Relaxed structures: Al3Cd on amorphous Al2O3

The learned potential PET-MAD made the oxide and the electrode by melting and quenching. DFT then relaxed the atoms toward forces of 0.1 eV/Å.

A periodic stack of oxide and electrode (Al109Cd17O87), relaxed in r2SCAN:
213
Lattice="10.5 0 0 0 10.5 0 0 0 28.607" pbc="T T T"
O 9.043 2.357 0.212
O 0.964 6.698 0.263
Al 1.75 2.99 0.412
O 9.205 5.762 0.428
O 6.59 6.631 0.427
O 8.961 8.277 0.358
O 4.56 10.188 0.364
Al 8.59 10.092 0.493
O 3.549 2.543 0.646
Al 4.854 1.313 0.731
O 0.374 3.978 1.034
O 1.989 9.401 1.043
Al 5.276 5.689 1.115
Al 7.584 7.733 1.324
O 1.201 1.457 1.38
O 3.665 6.309 1.433
O 7.088 9.358 1.52
Al 0.126 5.628 1.623
O 8.702 0.571 2.016
Al 9.23 2.274 1.989
O 5.93 1.405 2.125
O 5.934 4.966 2.545
O 7.93 3.413 2.55
Al 7.055 0.06 2.809
O 1.315 6.215 2.838
Al 2.195 9.469 2.768
O 7.543 7.008 2.937
Al 3.003 6.471 3.049
Al 7.84 5.148 3.108
Al 1.199 1.297 3.153
O 9.58 5.524 3.191
O 10.364 2.478 3.348
Al 6.517 2.586 3.308
O 2.908 0.473 3.376
O 0.596 10.047 3.427
O 2.935 8.129 3.699
O 3.518 5.146 4.087
O 6.262 9.408 4.096
O 7.349 1.276 4.186
Al 5.356 4.97 4.238
Al 0.291 6.179 4.307
O 5.302 3.2 4.445
Al 6.785 7.718 4.357
O 7.268 4.864 4.78
O 5.407 6.688 4.78
O 1.631 1.981 4.92
Al 0.245 3.064 5.006
O 0.599 7.732 5.127
Al 0.272 9.511 5.077
Al 2.832 0.749 5.154
O 0.94 4.745 5.214
Al 2.609 8.218 5.541
Al 5.514 10.044 5.633
O 4.471 0.985 5.734
Al 2.684 4.923 5.674
Al 8.014 1.35 5.826
O 9.206 2.794 5.805
O 7.718 7.779 5.842
O 1.915 9.84 5.776
O 9.37 10.279 5.813
O 4.37 8.761 6.099
Al 5.101 2.641 6.187
Al 7.974 4.058 6.21
O 3.022 6.604 6.241
Al 4.771 7.063 6.439
O 6.865 2.693 6.523
O 3.718 3.789 6.549
O 6.961 10.478 6.558
Al 8.219 9.257 6.693
O 8.601 5.33 7.253
O 5.892 6.489 7.558
Al 7.597 6.784 7.558
O 8.38 8.312 8.138
Al 3.391 3.307 8.4
Al 0.742 2.887 8.661
Al 9.623 5.176 8.945
Cd 5.661 2.239 9.349
Al 0.975 7.244 9.486
Al 10.351 0.659 9.74
Al 9.224 8.749 9.694
Cd 4.843 5.153 10.002
Al 3.117 8.764 9.99
Cd 2.736 1.045 10.139
Al 1.975 4.805 10.08
Al 8.795 2.949 10.157
Al 7.691 0.559 10.275
Cd 7.558 6.222 10.537
Cd 5.19 10.413 11.026
Al 5.12 7.532 11.451
Al 0.931 9.574 11.559
Cd 1.014 2.77 11.703
Cd 6.436 3.464 11.826
Al 2.326 6.861 11.799
Al 10.072 7.1 11.845
Al 7.769 8.889 11.899
Al 9.402 0.965 12.362
Cd 3.402 4.257 12.522
Cd 9.154 4.574 12.46
Al 3.288 9.305 12.885
Al 6.865 1.179 13.433
Al 6.905 6.265 13.351
Al 5.947 9.088 13.801
Al 9.782 9.056 13.835
Al 1.487 0.629 13.852
Cd 1.056 5.57 14.052
Cd 4.2 6.779 14.207
Al 5.207 3.21 14.303
Cd 10.087 2.692 14.575
Al 4.215 0.705 14.705
Al 2.487 3.015 15.076
Al 8.792 5.165 15.292
Al 2.191 8.722 15.354
Al 7.531 7.684 15.666
Al 7.522 10.365 15.734
Al 7.46 2.701 15.789
Al 5.999 5.272 15.854
Al 10.45 7.242 16.053
Cd 10.385 10.437 16.133
Al 4.83 8.992 16.339
Al 2.654 5.876 16.363
Al 2.705 0.536 17.037
Al 5.509 1.06 17.308
Cd 0.503 2.505 17.411
Al 3.262 3.448 17.852
Al 8.755 8.809 17.89
Al 0.095 5.12 18
Al 7.91 5.849 17.989
Al 2.619 8.253 18.21
Al 6.384 3.414 18.291
Al 4.871 5.622 18.382
Al 6.196 7.863 18.39
Cd 8.598 1.217 18.5
Cd 0.711 10.232 19.053
Al 2.347 5.805 19.224
Al 4.509 9.8 19.242
Al 10.471 7.471 19.277
Al 8.793 3.825 19.563
Al 3.01 1.517 19.671
Al 7.29 9.718 19.859
Al 5.906 1.47 20.011
Cd 0.532 2.285 20.476
O 2.357 5.811 21.106
O 10.073 7.285 21.161
O 8.31 4.462 21.309
O 5.201 4.426 21.552
O 7.951 9.371 21.655
O 6.351 1.889 21.77
Al 6.827 5.252 21.77
O 7.036 6.984 21.849
Al 0.955 6.528 21.96
Al 3.739 5.279 22.055
Al 8.678 7.823 22.129
Al 7.005 0.263 22.32
Al 9.71 3.775 22.283
Al 5.722 3.161 22.778
O 4.306 6.863 22.832
Al 5.766 7.979 22.752
O 0.356 5.099 22.888
O 5.463 9.758 22.934
O 1.575 7.588 23.24
O 3.096 4.322 23.481
O 6.471 4.649 23.573
O 7.672 0.725 23.812
O 9.157 3.218 23.792
O 9.257 7.548 23.834
O 4.905 2.151 23.982
Al 4.694 0.281 24.149
Al 1.431 4.687 24.239
Al 3.064 7.059 24.221
O 6.595 7.568 24.27
O 2.989 0.737 24.563
Al 3.19 2.66 24.593
Al 8.47 1.951 24.681
Al 6.077 5.92 24.746
Al 0.364 7.528 24.759
O 1.505 3.094 24.965
O 3.447 8.607 25.126
O 1.662 6.197 25.156
Al 8.159 7.57 25.33
O 0.63 9.286 25.308
O 4.448 6.258 25.37
Al 2.274 9.916 25.521
O 5.475 0.308 25.746
O 9.82 1.291 25.703
O 8.22 9.287 25.912
Al 5.567 2.054 26.046
O 7.284 2.393 25.972
O 4.076 3.03 26.131
O 7.251 6.075 26.084
Al 9.78 10.098 26.232
Al 0.39 2.629 26.264
O 9.776 7.238 26.305
Al 4.465 7.714 26.362
Al 6.695 9.863 26.67
O 10.145 4.066 26.78
O 5.876 8.4 26.958
O 2.35 10.126 27.254
O 1.33 1.979 27.594
Al 6.821 5.497 27.668
O 3.375 7.578 27.746
Al 7.518 2.257 27.814
Al 4.091 3.551 27.84
O 7.5 0.392 27.88
O 5.638 2.211 27.924
O 7.623 4.048 28.01
O 10.126 10.243 27.988
O 2.562 4.484 28.13
O 5.137 4.952 28.11
Al 9.937 7.102 28.055
Al 9.415 4.079 28.331
Al 1.197 0.376 28.517
Al 2.589 6.186 28.519
Al 3.278 9.225 28.465

A periodic stack of oxide and electrode (Al109Cd17O87), relaxed in r2SCAN:
213
Lattice="10.5 0 0 0 10.5 0 0 0 28.2919" pbc="T T T"
O 10 0.806 0.053
O 2.456 1.622 0.319
O 7.227 2.295 0.309
O 6.878 7.374 0.505
O 2.258 9.688 0.602
Al 2.227 7.809 0.695
Al 8.344 1.017 0.881
Al 0.377 9.815 0.934
O 4.146 7.887 0.95
O 5.207 3.504 1.084
O 0.382 2.993 1.247
Al 7.031 3.991 1.157
Al 1.492 4.481 1.287
O 2.318 6.185 1.468
O 0.607 8.129 1.626
Al 2.504 0.638 1.746
O 10.444 5.218 1.979
O 6.742 5.408 2.31
Al 7.249 7.071 2.256
O 0.935 0.282 2.493
O 8.762 0.454 2.456
Al 4.247 3.189 2.526
O 8.062 3.422 2.475
Al 9.793 3.632 2.479
O 2.736 4.093 2.658
Al 0.032 6.831 2.657
Al 4.542 8.106 2.65
O 3.802 1.433 2.756
O 6.253 8.348 3.028
Al 2.731 5.806 3.136
O 8.823 7.197 3.069
Al 10.069 0.808 3.557
O 4.195 6.633 3.583
O 3.747 9.374 3.577
O 10.178 2.581 3.856
O 5.306 3.607 3.894
Al 7.146 4.353 3.897
O 1.298 6.48 3.889
Al 4.292 0.5 4.167
O 9.005 4.945 4.512
O 6.036 0.327 4.719
Al 6.433 9.073 4.697
O 6.799 5.992 4.842
Al 8.501 6.674 4.857
O 7.618 2.968 5.144
O 9.89 0.082 5.204
Al 9.37 3.381 5.248
Al 5.13 6.457 5.18
O 7.898 8.461 5.33
O 2.853 2.775 5.394
Al 4.382 3.632 5.464
Al 3.422 8.907 5.49
O 5.096 8.218 5.558
O 3.403 0.176 5.663
Al 1.129 6.582 5.688
O 10.001 7.323 5.671
Al 6.72 1.657 5.887
Al 9.476 8.998 5.926
O 4.281 5.241 5.982
O 2.241 7.859 6.026
O 1.073 4.958 6.229
O 5.154 2.296 6.378
O 10.345 2.543 6.473
Al 1.518 3.331 6.463
Al 3.606 1.456 6.948
Al 9.693 0.94 7.106
O 7.833 1.131 7.162
O 9.678 9.616 7.541
O 2.421 2.542 7.782
Al 7.455 0.978 9.023
Cd 4.258 10.407 8.97
Cd 8.4 5.068 9.118
Al 9.247 9.296 9.296
Al 5.891 6.358 9.392
Al 2.485 2.706 9.566
Al 6.469 8.999 9.689
Al 10.306 1.471 9.772
Cd 5.442 2.605 10.027
Al 0.524 4.426 10.142
Al 3.797 4.97 10.419
Al 0.079 7.164 10.399
Cd 2.653 8.136 10.711
Al 2.222 0.455 10.897
Al 8.298 2.795 10.947
Al 7.865 7.239 11.149
Al 6.527 4.85 11.583
Al 10.305 10.015 11.736
Cd 4.9 10.276 11.802
Al 4.861 7.084 12.02
Al 9.55 5.299 12.221
Al 7.495 9.654 12.161
Al 3.359 2.611 12.298
Al 0.447 2.631 12.402
Al 2.041 5.378 12.471
Al 6.135 2.385 12.884
Al 8.617 1.305 13.25
Cd 0.566 7.691 13.253
Cd 2.69 9.918 13.536
Al 4.688 4.877 13.794
Cd 6.911 7.497 13.964
Cd 7.739 4.648 14.162
Al 0.085 10.233 14.446
Al 2.076 3.659 14.542
Al 6.238 10.388 14.465
Cd 3.204 7.191 14.635
Al 10.462 5.376 14.83
Al 4.38 2.177 15.108
Al 10.066 2.489 15.155
Al 7.118 2.278 15.511
Cd 9.387 7.96 15.606
Al 1.93 1.185 15.684
Al 4.05 9.739 15.954
Al 8.613 0.145 16.135
Cd 6.303 5.771 16.29
Al 3.624 4.844 16.403
Al 6.555 8.621 16.59
Al 8.649 4.05 16.989
Al 0.991 3.841 17.122
Al 1.084 9.505 17.167
Al 2.702 7.328 17.433
Al 5.431 2.916 17.622
Al 10.241 6.264 17.564
Cd 2.966 0.91 18.255
Cd 10.273 1.446 18.281
Cd 6.82 0.51 18.417
Cd 9.314 9.01 18.484
Al 4.584 9.228 18.575
Al 5.043 6.628 18.67
Cd 3.017 3.611 18.87
Al 7.64 5.755 18.884
Al 7.667 3.043 19.239
Al 1.682 5.89 19.444
Al 6.965 8.395 19.564
Al 1.649 8.605 19.625
Al 10.214 3.934 19.698
Al 5.393 4.349 19.911
Al 9.766 6.758 20.247
Al 3.367 0.375 20.976
O 2.01 9.623 21.134
O 4.696 1.664 21.197
O 7.463 8.576 21.335
O 7.518 0.752 21.402
O 10.276 3.322 21.473
Al 8.838 2.094 21.583
O 9.957 0.659 21.675
O 4.955 4.207 21.692
O 2.333 1.687 21.884
Al 8.587 9.875 21.891
Al 5.896 0.718 22.034
O 4.683 9.86 21.962
Al 3.806 2.858 22.148
Al 7.684 6.917 22.105
Al 0.725 10.095 22.217
O 5.655 6.986 22.344
Al 1.197 2.942 22.405
O 10.066 8.774 22.485
O 2.476 4.158 22.677
O 7.392 5.127 22.744
Al 5.649 5.317 22.814
Al 4.791 8.406 22.92
O 8.491 2.468 23.413
O 6.172 1.304 23.652
O 8.288 10.018 23.657
O 8.096 7.359 23.818
Al 8.299 4.163 23.891
O 4.073 2.748 23.977
O 3.329 8.399 24
O 1.186 10.35 23.954
O 0.793 2.625 24.136
Al 9.344 8.599 24.147
Al 3.328 4.311 24.219
O 4.862 5.225 24.423
O 5.702 8.798 24.41
Al 7.833 1.026 24.462
O 9.71 4.8 24.758
Al 1.84 8.909 24.769
Al 0.549 1.121 25.025
Al 5.2 1.826 25.061
Al 7.047 7.948 25.114
O 0.348 8.018 25.066
Al 0.619 3.947 25.289
Al 4.284 9.277 25.437
O 7.4 4.229 25.455
O 2.183 4.818 25.455
O 4.133 0.549 25.646
O 9.417 0.75 25.579
O 8.389 8.754 25.929
O 6.725 0.997 25.957
Al 5.76 4.922 26.003
O 6.63 6.626 26.275
O 2.654 9.3 26.286
O 5.175 3.214 26.445
O 1.506 1.353 26.455
Al 8.884 4.5 26.515
O 10.276 3.397 26.779
Al 0.174 7.517 26.769
O 5.347 8.863 26.901
O 9.447 6.269 27.012
Al 9.108 10.116 26.961
Al 2.699 5.459 27.099
Al 2.961 0.474 27.175
O 4.443 5.892 27.161
Al 6.177 10.414 27.251
O 1.762 6.974 27.389
Al 7.83 6.551 27.596
O 10.314 8.983 27.657
Al 0.861 2.327 27.936
Al 5.232 7.385 27.887
Al 5.506 2.408 28.01
O 2.036 4.134 27.97
O 7.701 4.813 27.982
O 4.86 0.778 28.07
O 7.699 10.21 28.111

A periodic stack of oxide and electrode (Al109Cd17O87), relaxed in r2SCAN:
213
Lattice="10.5 0 0 0 10.5 0 0 0 28.6788" pbc="T T T"
O 8.577 8.531 0.063
O 6.264 0.169 0.438
O 0.528 10.493 0.43
O 8.522 1.853 0.475
O 5.984 7.543 0.459
Al 6.732 5.981 0.63
Al 9.682 7.303 0.728
Al 6.899 9 0.712
Al 10.013 1.24 1.134
Al 1.686 9.293 1.26
O 5.309 5.129 1.444
Al 3.702 6.075 1.396
Al 2.594 1.646 1.527
O 8.289 6.456 1.562
O 0.641 7.88 1.7
Al 7.349 0.997 1.805
O 0.873 2.036 2.091
O 3.528 2.965 2.121
O 2.592 0.007 2.266
O 6.366 2.335 2.324
Al 5.193 3.571 2.438
O 2.374 5.244 2.352
O 3.366 7.54 2.392
O 7.209 9.671 2.396
O 9.137 0.886 2.657
Al 1.469 6.703 2.918
Al 8.637 6.186 3.217
O 10.388 5.88 3.28
Al 2.744 3.855 3.524
Al 10.475 1.413 3.645
O 4.456 4.363 3.917
O 8.261 4.598 3.886
Al 2.626 0.307 4.045
Al 7.12 9.022 4.026
Al 3.842 7.827 4.127
O 8.378 7.652 4.166
O 5.712 7.964 4.268
O 2.884 2.045 4.394
O 0.899 0.107 4.476
Al 10.215 4.561 4.472
O 1.965 7.397 4.468
O 10.175 2.752 4.699
O 3.632 9.554 4.697
O 1.528 4.48 4.796
O 7.191 10.279 5.327
O 5.61 2.439 5.504
Al 7.767 4.463 5.602
Al 4.675 4.931 5.554
O 4.117 6.636 5.605
Al 3.94 2.226 5.884
O 6.332 5.435 5.897
O 9.294 5.495 5.9
Al 8.909 7.269 5.859
Al 6.924 1.456 6.013
Al 5.785 7.305 5.987
O 10.351 8.201 6.105
Al 0.505 9.887 6.141
Al 1.513 7.452 6.169
O 8.137 2.826 6.254
Al 9.859 2.313 6.445
O 3.528 3.896 6.467
Al 3.696 9.703 6.526
Al 1.832 4.412 6.565
O 7.428 7.834 6.581
O 9.996 0.633 6.711
O 2.042 9.058 6.745
O 3.505 0.866 6.8
O 5.177 8.831 6.895
O 0.609 3.308 7.236
O 1.551 6.04 7.233
Al 6.862 9.47 7.244
O 6.778 0.747 7.617
Al 0.656 3.089 9.113
Al 1.325 6.1 9.161
Al 7.15 1.28 9.3
Cd 6.275 4.098 9.278
Cd 6.22 6.842 9.391
Cd 2.387 0.935 9.544
Al 7.726 9.076 9.796
Cd 10.072 0.223 9.917
Al 4.704 2.072 10.208
Al 3.675 6.714 10.204
Cd 1.684 8.727 10.222
Cd 4.435 9.445 10.169
Al 9.769 7.441 10.332
Al 8.893 2.944 10.418
Al 2.747 4.094 10.418
Al 0.11 4.998 11.306
Cd 7.865 5.523 11.403
Al 6.386 0.265 11.619
Al 0.882 2.204 11.77
Al 6.58 3.065 12.122
Al 4.617 5.075 12.142
Al 6.154 7.733 12.185
Al 8.635 9.174 12.303
Al 8.778 1.323 12.678
Al 3.669 1.956 12.697
Al 3.047 7.565 12.696
Al 0.372 7.747 12.952
Al 1.596 10.294 13.042
Al 2.066 4.257 13.315
Al 4.404 9.873 13.329
Al 6.554 5.433 14.152
Al 6.107 1.55 14.27
Cd 10.191 5.385 14.335
Al 0.376 2.039 14.447
Al 8.345 3.337 14.399
Cd 8.233 7.728 14.531
Al 4.442 3.767 14.666
Al 4.877 7.503 14.747
Cd 8.434 0.087 15.342
Cd 2.192 6.603 15.308
Cd 0.59 9.267 15.532
Cd 2.89 0.803 15.59
Al 5.582 9.945 15.716
Al 2.02 3.433 16.048
Al 6.576 3.208 16.376
Al 8.193 5.516 16.397
Al 9.532 2.648 16.753
Al 5.334 5.671 16.803
Al 3.357 8.757 16.763
Al 6.846 7.954 16.984
Al 0.293 5.321 17.141
Al 9.412 9.56 17.834
Al 1.389 0.352 18.042
Al 1.297 7.751 18.342
Cd 7.27 1.386 18.398
Al 5.206 10.154 18.387
Cd 3.69 2.051 18.462
Cd 3.095 5.248 18.495
Al 9.08 6.859 18.645
Al 1.11 3.159 18.702
Al 5.692 3.857 18.818
Al 4.739 7.5 18.965
Cd 8.716 3.964 19.189
Al 9.805 1.267 19.393
Al 7.282 8.781 19.43
Al 2.939 9.448 19.653
Al 0.649 5.597 19.848
Al 6.786 5.983 20.003
O 9.736 0.743 21.209
O 2.549 9.567 21.5
Al 8.597 9.707 21.47
Al 8.304 2.05 21.629
O 10.263 8.902 21.682
O 6.938 5.996 21.844
O 3.372 6.512 21.9
O 7.01 3.308 22.02
Al 0.871 10.309 22.005
O 4.83 1.282 22.102
O 1.471 1.69 22.113
O 7.453 0.506 22.177
O 5.314 8.768 22.203
O 3.761 3.515 22.293
Al 3.536 8.199 22.262
Al 3.171 1.795 22.493
Al 5.443 2.929 22.579
O 9.345 3.219 22.552
Al 6.571 7.537 22.652
Al 5.839 10.431 22.665
Al 8.049 4.69 22.772
Al 3.033 5.078 22.773
Al 9.712 7.652 22.771
O 8.101 8.414 22.808
O 9.444 5.894 22.887
Al 0.51 2.959 22.969
O 1.339 4.562 23.205
O 0.947 10.078 23.774
O 3.22 8.104 24.024
Al 0.239 5.672 24.098
O 0.46 7.424 24.05
O 3.098 1.338 24.211
O 6.012 7.253 24.313
O 5.448 2.87 24.354
O 7.569 4.853 24.445
O 3.76 5.318 24.393
O 5.536 10.487 24.392
O 0.536 2.368 24.656
Al 1.635 8.544 24.813
Al 1.542 0.811 24.926
Al 4.326 6.961 24.985
Al 4.625 1.447 25.154
Al 4.754 4.178 25.388
Al 6.938 6.133 25.383
O 0.063 5.072 25.755
Al 5.622 9.537 25.92
O 2.092 9.884 25.918
O 3.862 2.893 26.207
Al 0.288 3.209 26.23
O 5.457 5.575 26.174
O 2.06 7.103 26.253
O 8.314 6.773 26.363
O 4.532 8.165 26.364
O 7.187 9.304 26.511
O 4.832 0.463 26.653
O 10.233 9.156 26.683
O 1.219 1.516 26.839
Al 8.64 8.531 26.907
O 9.232 3.443 27.034
Al 9.137 5.318 27.076
Al 2.636 2.536 27.347
O 1.612 3.977 27.369
Al 1.478 5.786 27.355
Al 3.195 7.832 27.445
Al 1.063 10.068 27.366
O 6.196 2.634 27.805
Al 5.255 1.249 28.147
Al 7.809 3.099 28.073
O 10.368 6.167 28.181
O 7.703 4.911 28.258
O 2.38 9.077 28.36
O 2.968 6.332 28.458
O 3.418 1.614 28.634

A periodic stack of oxide and electrode (Al109Cd17O87), relaxed in r2SCAN:
213
Lattice="10.5 0 0 0 10.5 0 0 0 28.0255" pbc="T T T"
O 8.569 5.254 0.064
O 7.82 0.054 0.269
Al 7.399 6.593 0.425
O 4.145 0.006 0.671
O 2.967 5.222 0.858
O 3.417 8.13 0.897
Al 0.656 1.766 1.086
O 4.786 2.26 1.105
Al 1.818 7.162 1.131
Al 4.752 5.341 1.187
Al 2.45 9.784 1.248
Al 6.443 2.795 1.328
O 6.777 8.201 1.298
O 0.32 5.876 1.372
O 1.472 3.282 1.6
Al 5.026 8.139 1.692
Al 8.287 0.471 1.906
O 1.118 8.717 1.908
O 1.876 0.805 2.014
O 6.055 4.339 2.064
Al 4.997 0.715 2.205
O 9.685 1.612 2.176
O 6.76 1.314 2.335
O 7.9 6.252 2.263
Al 1.754 4.888 2.488
O 5.091 6.56 2.524
O 8.879 9.476 2.568
Al 9.645 5.868 2.753
O 2.315 6.577 2.828
Al 7.854 8.077 2.794
O 5.065 9.481 2.858
Al 2.521 2.252 3.016
O 3.045 3.97 3.342
Al 0.102 8.868 3.403
O 4.038 1.448 3.538
Al 6.364 5.554 3.458
O 0.261 4.879 3.714
O 9.459 7.396 3.675
Al 10.164 1.437 3.869
O 1.22 2.155 4.237
Al 2.666 7.214 4.415
O 6.977 8.052 4.372
O 0.025 10.311 4.396
Al 5.48 9.045 4.547
O 8.611 1.367 4.691
O 1.227 8.132 4.7
O 5.307 4.962 4.806
O 7.716 5.482 4.809
Al 3.652 4.409 4.944
O 3.922 8.33 5.108
O 5.71 0.151 5.231
Al 4.428 1.535 5.329
O 2.444 5.688 5.369
Al 8.575 7.077 5.366
Al 0.714 5.063 5.457
Al 7.114 1.24 5.594
O 6.022 2.594 5.627
O 3.331 2.927 5.815
Al 9.483 -0.001 5.909
O 3.002 0.538 6.048
Al 1.72 1.992 5.988
Al 6.702 4.313 5.999
O 10.184 6.339 6.119
O 9.356 8.681 6.058
Al 0.459 7.955 6.289
O 0.725 3.611 6.409
O 0.097 1.242 6.632
Al 3.319 9.364 6.595
O 7.95 0.298 6.816
O 8.232 3.456 6.947
Al 9.907 2.811 7.338
O 1.784 8.617 7.254
Al 5.921 5.716 8.212
Al 7.401 10.198 8.399
Al 5.042 8.904 8.566
Al 7.536 3.585 8.679
Al 7.605 7.65 8.926
Al 1.944 8.805 9.12
Cd 5.54 1.597 9.301
Cd 3.605 6.468 9.636
Cd 9.814 9.423 9.721
Cd 1.914 1.323 9.794
Al 10.348 3.064 9.901
Al 8.24 1.426 10.069
Al 7.088 5.516 10.601
Al 3.956 10.104 10.643
Cd 0.94 6.745 10.795
Al 2.043 4.189 11.198
Al 6.072 8.274 11.156
Al 8.8 7.448 11.445
Al 4.172 2.312 11.515
Al 9.492 4.78 11.639
Al 4.728 5.073 11.762
Al 9.953 1.155 11.888
Al 6.942 3.174 11.86
Cd 1.314 9.555 11.972
Cd 7.052 0.245 12.153
Cd 3.687 7.67 12.484
Al 1.783 1.977 12.909
Al 3.833 0.143 13.214
Cd 9.27 9.332 13.723
Al 0.865 4.558 13.77
Cd 7.547 6.806 13.776
Al 3.617 3.813 13.889
Cd 1.133 7.443 13.949
Cd 5.888 2.045 14.187
Al 8.575 4.32 14.18
Cd 5.942 9.182 14.303
Al 10.028 1.921 14.4
Cd 5.033 6.038 14.733
Al 1.489 10.322 14.84
Al 3.389 8.375 15.398
Al 1.956 2.643 15.61
Al 9.742 6.628 15.68
Al 3.945 0.769 15.822
Al 2.444 5.572 15.792
Al 7.928 2.46 15.983
Al 7.839 8.595 16.153
Al 9.692 0.075 16.258
Al 10.296 4.135 16.395
Al 4.708 3.615 16.471
Al 7.061 5.233 16.572
Al 5.273 9.303 17.253
Cd 1.426 9.206 17.757
Al 7.526 0.531 17.905
Al 0.847 6.236 18.077
Al 3.501 7.286 18.198
Al 4.752 1.345 18.39
Cd 1.78 1.654 18.393
Al 9.48 2.596 18.387
Al 2.691 4.306 18.38
Al 6.765 7.32 18.364
Al 9.372 8.027 18.403
Al 6.794 3.153 18.525
Al 5.165 5.235 18.847
Al 8.84 5.279 18.825
Al 9.889 0.053 19.109
Al 3.585 9.757 19.557
Cd 6.471 9.882 20.095
Al 5.138 7.517 20.504
O 8.881 5.404 20.635
O 10.202 0.138 20.968
O 2.591 10.392 21.056
Al 9.77 6.865 21.293
O 7.469 1.166 21.549
O 0.842 7.827 21.53
Al 1.03 9.581 21.487
Al 9.158 1.235 21.883
Al 8.632 4.284 21.942
Al 3.213 1.297 21.961
O 4.614 2.42 21.957
O 9.821 2.924 21.982
O 5.558 7.11 22.214
Al 6.321 2.198 22.313
O 2.228 2.763 22.318
O 0.372 5.525 22.3
O 8.584 7.662 22.258
O 7.072 3.743 22.444
Al 0.815 3.759 22.566
O 2.936 5.379 22.842
Al 1.71 6.739 22.778
Al 3.756 3.772 22.932
O 3.168 7.804 23.092
Al 7.052 7.798 23.052
O 1.243 9.891 23.253
O 3.685 0.403 23.489
O 8.648 5.157 23.503
Al 4.383 6.437 23.496
O 9.136 0.586 23.575
O 5.161 4.782 23.574
O 6.683 9.355 23.633
Al 2.898 9.359 23.804
O 6.242 1.542 24.011
Al 6.919 4.955 23.953
Al 7.455 0.231 24.21
O 0.588 4.028 24.287
Al 10.149 5.603 24.327
Al 0.104 0.097 24.382
O 6.708 6.736 24.487
O 0.849 6.977 24.45
Al 4.584 1.411 24.633
O 3.892 3.023 24.602
O 0.84 1.469 25.28
O 4.409 6.191 25.459
O 2.881 8.847 25.489
Al 4.729 4.369 25.579
Al 0.225 3.121 25.72
O 6.615 4.327 25.667
O 0.24 9.552 25.786
O 7.752 0.125 25.945
O 9.49 5.385 25.935
Al 1.25 8.056 25.887
O 9.028 2.745 26.044
O 4.338 0.74 26.24
Al 5.916 7.037 26.16
Al 8.092 4.147 26.707
O 5.439 8.768 26.735
Al 1.037 0.482 26.769
Al 3.841 9.566 26.915
O 7.616 7.619 26.964
Al 8.437 1.367 27.13
O 4.009 3.598 27.093
O 0.857 4.144 27.098
Al 7.167 9.335 27.142
O 1.043 7.074 27.369
Al 10.338 5.643 27.518
O 2.086 9.829 27.544
O 10.205 1.126 27.746
Al 3.965 1.745 27.663
O 2.158 1.918 27.653
O 7.468 2.75 27.926
Al 2.369 3.782 27.926
O 5.746 6.072 27.896
